Relaxed structures: Pm-3m NiAl(110) on P42/mnm CrO2(110)

3 cells of NiAl(110) on 2 of CrO2(110), with [001] along [001]; the film is strained by +2.8% and +2.0% in the plane and −1.0% along its normal. The learned potential PET-MAD placed the film on the substrate, for up to three pairs of terminations. DFT then relaxed up to 6 Å on each side of the interface, with the rest of the substrate held and the rest of the film rigid, and the same atoms of each slab alone.

The interface (18 Al, 16 Cr, 18 Ni and 32 O atoms), relaxed in r2SCAN+rVV10:
84
Lattice="2.9141 0 0 0 12.4628 0 0 0 38.4" pbc="T T F"
O 0 0 7.578
O 0 6.231 7.578
Cr 1.457 0 8.808
O 1.457 1.886 8.808
Cr 0 3.116 8.808
O 1.457 4.346 8.808
Cr 1.457 6.231 8.808
O 1.457 8.117 8.808
Cr 0 9.347 8.808
O 1.457 10.577 8.808
O 0 0 10.038
O 0 6.231 10.038
O 0 3.116 10.694
O 0 9.347 10.694
Cr 0 0 11.923
O 1.457 1.23 11.923
Cr 1.457 3.116 11.923
O 1.457 5.002 11.923
Cr 0 6.231 11.923
O 1.457 7.461 11.923
Cr 1.457 9.347 11.923
O 1.457 11.233 11.923
O 0 3.116 13.153
O 0 9.347 13.153
O 0 0 13.809
O 0 6.231 13.809
Cr 1.457 0 15.049
Cr 0.005 3.115 14.991
O 1.461 4.346 15.027
Cr 1.456 6.231 15.008
O 1.461 8.117 15.028
Cr 0.005 9.348 14.991
O 1.461 1.889 15.058
O 1.461 10.574 15.056
O 2.911 0 16.326
O 2.912 6.231 16.277
O 0.007 3.177 16.938
O 0.007 9.288 16.937
Cr 1.462 3.198 18.064
Cr 2.913 6.232 18.066
Cr 1.462 9.265 18.063
Cr 0.001 0 18.189
O 1.454 5.031 18.442
O 1.454 7.433 18.437
O 1.458 1.275 18.466
O 1.458 11.187 18.466
O 0.005 2.948 19.739
O 0.005 9.512 19.739
Al 1.46 1.777 20.291
Al 1.46 10.683 20.291
Al 1.462 6.228 20.823
Ni 0.006 4.32 21.092
Ni 0.006 8.136 21.089
Ni 0.005 -0.001 21.155
Ni 0.006 2.074 22.808
Ni 0.006 10.381 22.806
Al 1.463 4.143 22.935
Ni 0.007 6.228 22.853
Al 1.463 8.312 22.933
Al 1.461 12.458 22.981
Al 1.462 2.082 24.85
Al 1.462 10.37 24.849
Ni 0.005 4.155 24.88
Al 1.462 6.226 24.878
Ni 0.005 8.296 24.879
Ni 0.004 12.457 24.911
Ni 0.004 2.071 26.878
Al 1.462 4.148 26.867
Ni 0.004 6.226 26.878
Al 1.462 8.303 26.867
Ni 0.004 10.38 26.878
Al 1.462 12.457 26.867
Ni 0.004 4.151 28.823
Ni 0.004 8.305 28.823
Ni 0.004 12.459 28.823
Al 1.46 2.072 28.874
Al 1.46 6.226 28.874
Al 1.46 10.381 28.874
Ni 0.004 2.075 30.768
Ni 0.004 6.229 30.768
Ni 0.004 10.383 30.768
Al 1.46 4.152 30.887
Al 1.46 8.306 30.887
Al 1.46 12.46 30.887

The slab of P42/mnm CrO2(110) alone (16 Cr and 32 O atoms), relaxed in r2SCAN+rVV10:
48
Lattice="2.9141 0 0 0 12.4628 0 0 0 25.6" pbc="T T F"
O 0 0 6.897
O 0 6.231 6.897
Cr 1.457 0 8.127
O 1.457 1.886 8.127
Cr 0 3.116 8.127
O 1.457 4.346 8.127
Cr 1.457 6.231 8.127
O 1.457 8.117 8.127
Cr 0 9.347 8.127
O 1.457 10.577 8.127
O 0 0 9.356
O 0 6.231 9.356
O 0 3.116 10.012
O 0 9.347 10.012
Cr 0 0 11.242
O 1.457 1.23 11.242
Cr 1.457 3.116 11.242
O 1.457 5.002 11.242
Cr 0 6.231 11.242
O 1.457 7.461 11.242
Cr 1.457 9.347 11.242
O 1.457 11.233 11.242
O 0 3.116 12.472
O 0 9.347 12.472
O 0 0 13.128
O 0 6.231 13.128
Cr 1.456 0 14.309
Cr 1.456 6.231 14.309
O 1.458 1.885 14.364
Cr 0.004 3.116 14.401
O 1.458 4.346 14.364
O 1.458 8.117 14.364
Cr 0.004 9.347 14.401
O 1.458 10.578 14.363
O 0.001 0 15.569
O 0.001 6.231 15.569
O 2.913 3.116 16.261
O 2.913 9.347 16.261
Cr 0.001 0 17.327
Cr 0.001 6.232 17.327
O 1.455 1.189 17.575
Cr 1.446 3.116 17.611
O 1.455 5.043 17.575
O 1.455 7.42 17.575
Cr 1.446 9.347 17.611
O 1.455 11.274 17.575
O 2.912 3.116 18.635
O 2.912 9.347 18.635

The strained slab of Pm-3m NiAl(110) alone (18 Al and 18 Ni atoms), relaxed in r2SCAN+rVV10:
36
Lattice="2.9141 0 0 0 12.4628 0 0 0 23.04" pbc="T T F"
Al 0.605 2.087 6.503
Al 0.605 6.241 6.503
Al 0.605 10.396 6.503
Ni 2.062 0.01 6.65
Ni 2.062 4.164 6.65
Ni 2.062 8.319 6.65
Al 0.605 0.009 8.531
Al 0.605 4.164 8.531
Al 0.605 8.318 8.531
Ni 2.062 2.087 8.559
Ni 2.062 6.241 8.559
Ni 2.062 10.395 8.559
Ni 2.062 0.009 10.515
Al 0.605 2.086 10.529
Ni 2.062 4.164 10.516
Al 0.605 6.24 10.529
Ni 2.062 8.318 10.515
Al 0.605 10.395 10.529
Al 0.606 0.007 12.511
Ni 2.062 2.085 12.522
Al 0.606 4.161 12.511
Ni 2.062 6.239 12.522
Al 0.606 8.316 12.511
Ni 2.062 10.393 12.522
Ni 2.062 0.01 14.468
Al 0.604 2.085 14.518
Ni 2.062 4.164 14.468
Al 0.604 6.239 14.518
Ni 2.062 8.318 14.468
Al 0.604 10.394 14.518
Ni 2.062 2.088 16.412
Ni 2.062 6.242 16.412
Ni 2.062 10.396 16.412
Al 0.604 0.011 16.531
Al 0.604 4.165 16.531
Al 0.604 8.319 16.531
